Relaxed structures from a DFT study of atomic Cl adsorbed on Al/Ni-terminated NiAl(110) precovered with 8.5 Cl per nm²

They can include metastable forms and reference structures, such as a clean host or a free molecule. Learned potentials proposed many of the starting structures, and made any amorphous part.

A slab (Al32Cl9Ni32), relaxed in rev-vdW-DF2 with the first 32 atoms held:
73
Lattice="9.9787 0 0 -3.3262 9.408 0 0 0 22.5" pbc="T T F"
Ni 0 0 6
Al 2.495 0 6
Ni 4.989 0 6
Al 7.484 0 6
Al -0.832 2.352 6
Ni 1.663 2.352 6
Al 4.158 2.352 6
Ni 6.652 2.352 6
Ni -1.663 4.704 6
Al 0.832 4.704 6
Ni 3.326 4.704 6
Al 5.821 4.704 6
Al -2.495 7.056 6
Ni 0 7.056 6
Al 2.495 7.056 6
Ni 4.989 7.056 6
Al 0.832 1.176 8.037
Ni 3.326 1.176 8.037
Al 5.821 1.176 8.037
Ni 8.316 1.176 8.037
Ni 0 3.528 8.037
Al 2.495 3.528 8.037
Ni 4.989 3.528 8.037
Al 7.484 3.528 8.037
Al -0.832 5.88 8.037
Ni 1.663 5.88 8.037
Al 4.158 5.88 8.037
Ni 6.653 5.88 8.037
Ni -1.663 8.232 8.037
Al 0.832 8.232 8.037
Ni 3.326 8.232 8.037
Al 5.821 8.232 8.037
Al 9.139 2.344 9.987
Al 4.166 2.352 9.995
Al 0.843 4.716 9.983
Al 5.826 4.707 10.032
Al 7.479 7.048 10.026
Al 2.505 7.062 10.014
Al -0.835 9.396 9.973
Al 4.153 9.405 10.014
Ni 1.673 2.343 10.087
Ni -1.656 4.692 10.136
Ni 3.355 4.739 10.148
Ni 0.004 7.068 10.14
Ni 6.624 9.379 10.14
Ni 4.989 0.003 10.167
Ni 6.646 2.351 10.159
Ni 4.991 7.055 10.204
Ni 3.312 1.143 11.84
Ni -0.032 3.57 11.826
Ni 8.35 1.166 11.895
Ni 4.961 3.52 11.909
Ni 1.695 5.842 11.886
Ni 6.582 5.935 11.938
Ni 3.406 8.187 11.91
Ni -1.668 8.253 11.885
Al 0.816 1.205 12.099
Al 2.494 3.52 12.106
Al 7.484 3.571 12.242
Al -0.88 5.883 12.206
Al 0.889 8.192 12.232
Al 5.837 1.157 12.265
Al 4.146 5.861 12.403
Al 5.841 8.255 12.393
Cl -0.649 9.141 13.795
Cl 4.745 2.461 13.925
Cl 1.138 2.796 13.92
Cl 0.646 6.144 13.942
Cl 2.593 8.8 13.948
Cl 7.909 2.059 13.96
Cl 7.409 5.308 13.98
Cl 6.09 8.507 14.541
Cl 3.935 5.643 14.556

A slab (Al32Cl9Ni32), relaxed in rev-vdW-DF2 with the first 32 atoms held:
73
Lattice="9.9787 0 0 -3.3262 9.408 0 0 0 22.5" pbc="T T F"
Ni 0 0 6
Al 2.495 0 6
Ni 4.989 0 6
Al 7.484 0 6
Al -0.832 2.352 6
Ni 1.663 2.352 6
Al 4.158 2.352 6
Ni 6.652 2.352 6
Ni -1.663 4.704 6
Al 0.832 4.704 6
Ni 3.326 4.704 6
Al 5.821 4.704 6
Al -2.495 7.056 6
Ni 0 7.056 6
Al 2.495 7.056 6
Ni 4.989 7.056 6
Al 0.832 1.176 8.037
Ni 3.326 1.176 8.037
Al 5.821 1.176 8.037
Ni 8.316 1.176 8.037
Ni 0 3.528 8.037
Al 2.495 3.528 8.037
Ni 4.989 3.528 8.037
Al 7.484 3.528 8.037
Al -0.832 5.88 8.037
Ni 1.663 5.88 8.037
Al 4.158 5.88 8.037
Ni 6.653 5.88 8.037
Ni -1.663 8.232 8.037
Al 0.832 8.232 8.037
Ni 3.326 8.232 8.037
Al 5.821 8.232 8.037
Al 2.506 0.012 9.983
Al 7.489 0.003 10.031
Al 9.142 2.344 10.026
Al 4.167 2.359 10.014
Al 0.829 4.693 9.974
Al 5.817 4.701 10.014
Al 7.475 7.048 9.987
Al 2.502 7.057 9.994
Ni 5.017 0.035 10.148
Ni 1.667 2.364 10.141
Ni 8.288 4.675 10.14
Ni 0.01 7.048 10.087
Ni -3.319 9.398 10.136
Ni 6.654 2.351 10.204
Ni 3.326 4.708 10.168
Ni 4.982 7.054 10.159
Ni 1.65 5.85 11.841
Ni -1.697 8.275 11.826
Ni 3.358 1.139 11.888
Ni 8.243 1.231 11.939
Ni -0.003 3.55 11.885
Ni 5.069 3.483 11.911
Ni 6.688 5.87 11.894
Ni 3.299 8.225 11.908
Al -0.847 5.908 12.098
Al 0.829 8.225 12.106
Al 0.783 1.179 12.209
Al 2.551 3.489 12.231
Al 5.82 8.277 12.239
Al 4.175 5.862 12.266
Al 5.809 1.158 12.403
Al 7.505 3.551 12.393
Cl 1.014 4.427 13.799
Cl 2.313 1.435 13.944
Cl 4.258 4.097 13.947
Cl 3.065 7.16 13.921
Cl -0.531 7.496 13.919
Cl 9.078 0.613 13.98
Cl 6.234 6.766 13.958
Cl 7.752 3.812 14.541
Cl 5.603 0.94 14.557

A slab (Al32Cl9Ni32), relaxed in rev-vdW-DF2 with the first 32 atoms held:
73
Lattice="9.9787 0 0 -3.3262 9.408 0 0 0 22.5" pbc="T T F"
Ni 0 0 6
Al 2.495 0 6
Ni 4.989 0 6
Al 7.484 0 6
Al -0.832 2.352 6
Ni 1.663 2.352 6
Al 4.158 2.352 6
Ni 6.652 2.352 6
Ni -1.663 4.704 6
Al 0.832 4.704 6
Ni 3.326 4.704 6
Al 5.821 4.704 6
Al -2.495 7.056 6
Ni 0 7.056 6
Al 2.495 7.056 6
Ni 4.989 7.056 6
Al 0.832 1.176 8.037
Ni 3.326 1.176 8.037
Al 5.821 1.176 8.037
Ni 8.316 1.176 8.037
Ni 0 3.528 8.037
Al 2.495 3.528 8.037
Ni 4.989 3.528 8.037
Al 7.484 3.528 8.037
Al -0.832 5.88 8.037
Ni 1.663 5.88 8.037
Al 4.158 5.88 8.037
Ni 6.653 5.88 8.037
Ni -1.663 8.232 8.037
Al 0.832 8.232 8.037
Ni 3.326 8.232 8.037
Al 5.821 8.232 8.037
Al 2.493 0.002 10.007
Al -0.831 2.351 9.979
Al 4.156 2.351 9.988
Al 0.833 4.72 10.001
Al 5.826 4.701 10.004
Al -2.492 7.057 10.009
Al 2.497 7.056 10.05
Al 4.16 9.388 10
Ni 1.635 2.348 10.117
Ni 6.676 2.346 10.104
Ni 3.342 4.727 10.133
Ni 1.647 9.383 10.136
Ni -1.649 4.718 10.157
Ni 5.004 7.045 10.168
Ni -0.009 7.066 10.17
Ni 6.648 9.398 10.17
Ni 3.344 1.18 11.87
Ni 8.331 1.179 11.852
Ni -0.026 3.528 11.857
Ni 4.973 3.523 11.862
Ni 1.688 5.84 11.932
Ni 6.575 5.924 11.899
Ni -1.577 8.184 11.904
Ni 3.309 8.272 11.934
Al 5.817 1.156 12.112
Al 2.499 3.548 12.114
Al 0.868 1.161 12.221
Al 7.444 3.541 12.18
Al -0.845 5.88 12.27
Al 4.134 5.864 12.323
Al 0.863 8.248 12.33
Al 5.846 8.224 12.269
Cl -0.743 2.294 13.79
Cl 2.551 2.182 13.946
Cl 7.452 5.323 13.946
Cl 5.871 2.509 13.95
Cl 0.697 5.45 13.964
Cl 4.317 8.637 13.964
Cl -2.426 8.759 13.957
Cl 4.055 5.388 14.455
Cl 0.971 8.695 14.467

A slab (Al32Cl9Ni32), relaxed in rev-vdW-DF2 with the first 32 atoms held:
73
Lattice="9.9787 0 0 -3.3262 9.408 0 0 0 22.5" pbc="T T F"
Ni 0 0 6
Al 2.495 0 6
Ni 4.989 0 6
Al 7.484 0 6
Al -0.832 2.352 6
Ni 1.663 2.352 6
Al 4.158 2.352 6
Ni 6.652 2.352 6
Ni -1.663 4.704 6
Al 0.832 4.704 6
Ni 3.326 4.704 6
Al 5.821 4.704 6
Al -2.495 7.056 6
Ni 0 7.056 6
Al 2.495 7.056 6
Ni 4.989 7.056 6
Al 0.832 1.176 8.037
Ni 3.326 1.176 8.037
Al 5.821 1.176 8.037
Ni 8.316 1.176 8.037
Ni 0 3.528 8.037
Al 2.495 3.528 8.037
Ni 4.989 3.528 8.037
Al 7.484 3.528 8.037
Al -0.832 5.88 8.037
Ni 1.663 5.88 8.037
Al 4.158 5.88 8.037
Ni 6.653 5.88 8.037
Ni -1.663 8.232 8.037
Al 0.832 8.232 8.037
Ni 3.326 8.232 8.037
Al 5.821 8.232 8.037
Al 7.471 0.007 10.002
Al -0.83 2.347 10
Al 4.17 2.345 9.98
Al 0.823 4.709 10.015
Al 5.832 4.713 10
Al -2.486 7.048 10.042
Al 2.497 7.056 10
Al -0.838 9.393 10.001
Ni 1.675 2.349 10.102
Ni 3.334 4.694 10.102
Ni 5 7.088 10.126
Ni 6.624 9.383 10.127
Ni 6.656 2.369 10.169
Ni 8.315 4.69 10.183
Ni 0.01 7.06 10.184
Ni 1.646 9.398 10.17
Ni 8.362 1.126 11.889
Ni 3.325 1.196 11.852
Ni -0.051 3.542 11.889
Ni 4.974 3.522 11.855
Ni 1.627 5.924 11.888
Ni 6.587 5.918 11.93
Ni 3.384 8.203 11.891
Ni -1.722 8.273 11.93
Al 0.826 1.166 12.109
Al 2.456 3.554 12.14
Al 4.157 5.888 12.11
Al 5.867 1.143 12.215
Al 7.48 3.538 12.285
Al -0.852 5.889 12.29
Al 0.815 8.232 12.289
Al 5.82 8.23 12.412
Cl 4.39 2.172 13.79
Cl 0.945 2.573 13.94
Cl 6.381 4.853 13.933
Cl 2.86 5.282 13.936
Cl -0.79 8.796 13.94
Cl 7.689 1.872 13.963
Cl 2.456 8.572 13.966
Cl -0.488 5.606 14.428
Cl 5.833 8.224 14.586

A slab (Al32Cl9Ni32), relaxed in rev-vdW-DF2 with the first 32 atoms held:
73
Lattice="9.9787 0 0 -3.3262 9.408 0 0 0 22.5" pbc="T T F"
Ni 0 0 6
Al 2.495 0 6
Ni 4.989 0 6
Al 7.484 0 6
Al -0.832 2.352 6
Ni 1.663 2.352 6
Al 4.158 2.352 6
Ni 6.652 2.352 6
Ni -1.663 4.704 6
Al 0.832 4.704 6
Ni 3.326 4.704 6
Al 5.821 4.704 6
Al -2.495 7.056 6
Ni 0 7.056 6
Al 2.495 7.056 6
Ni 4.989 7.056 6
Al 0.832 1.176 8.037
Ni 3.326 1.176 8.037
Al 5.821 1.176 8.037
Ni 8.316 1.176 8.037
Ni 0 3.528 8.037
Al 2.495 3.528 8.037
Ni 4.989 3.528 8.037
Al 7.484 3.528 8.037
Al -0.832 5.88 8.037
Ni 1.663 5.88 8.037
Al 4.158 5.88 8.037
Ni 6.653 5.88 8.037
Ni -1.663 8.232 8.037
Al 0.832 8.232 8.037
Ni 3.326 8.232 8.037
Al 5.821 8.232 8.037
Al 7.509 0.004 10.016
Al 4.134 2.348 10.017
Al 9.124 2.369 9.963
Al 0.836 4.679 10.016
Al 5.796 4.721 10.028
Al 2.521 7.038 10.03
Al -2.498 7.08 10.017
Al -0.807 9.39 9.963
Ni 5.028 0.013 10.116
Ni 6.616 2.339 10.118
Ni -1.663 4.742 10.118
Ni 0.001 7.016 10.116
Ni 0.031 0.043 10.173
Ni 1.634 2.308 10.173
Ni 3.326 4.703 10.168
Ni 4.991 7.057 10.168
Ni 3.329 1.09 11.861
Ni 8.314 1.259 11.86
Ni -0.079 3.501 11.86
Ni 4.902 3.544 11.929
Ni 1.706 5.8 11.93
Ni 6.609 5.957 11.929
Ni 3.416 8.219 11.93
Ni -1.581 8.258 11.861
Al 7.359 3.616 12.065
Al 0.96 8.142 12.06
Al 2.469 3.489 12.196
Al 5.85 8.269 12.196
Al 0.833 1.175 12.324
Al 5.82 1.178 12.279
Al -0.833 5.88 12.279
Al 4.157 5.881 12.415
Cl 8.558 2.769 13.796
Cl -0.225 8.979 13.8
Cl 5.293 2.713 13.998
Cl 0.783 5.871 13.997
Cl 7.522 5.866 13.998
Cl 3.041 9.065 13.997
Cl 1.839 2.583 14.19
Cl 6.494 9.165 14.19
Cl 4.153 5.884 14.587
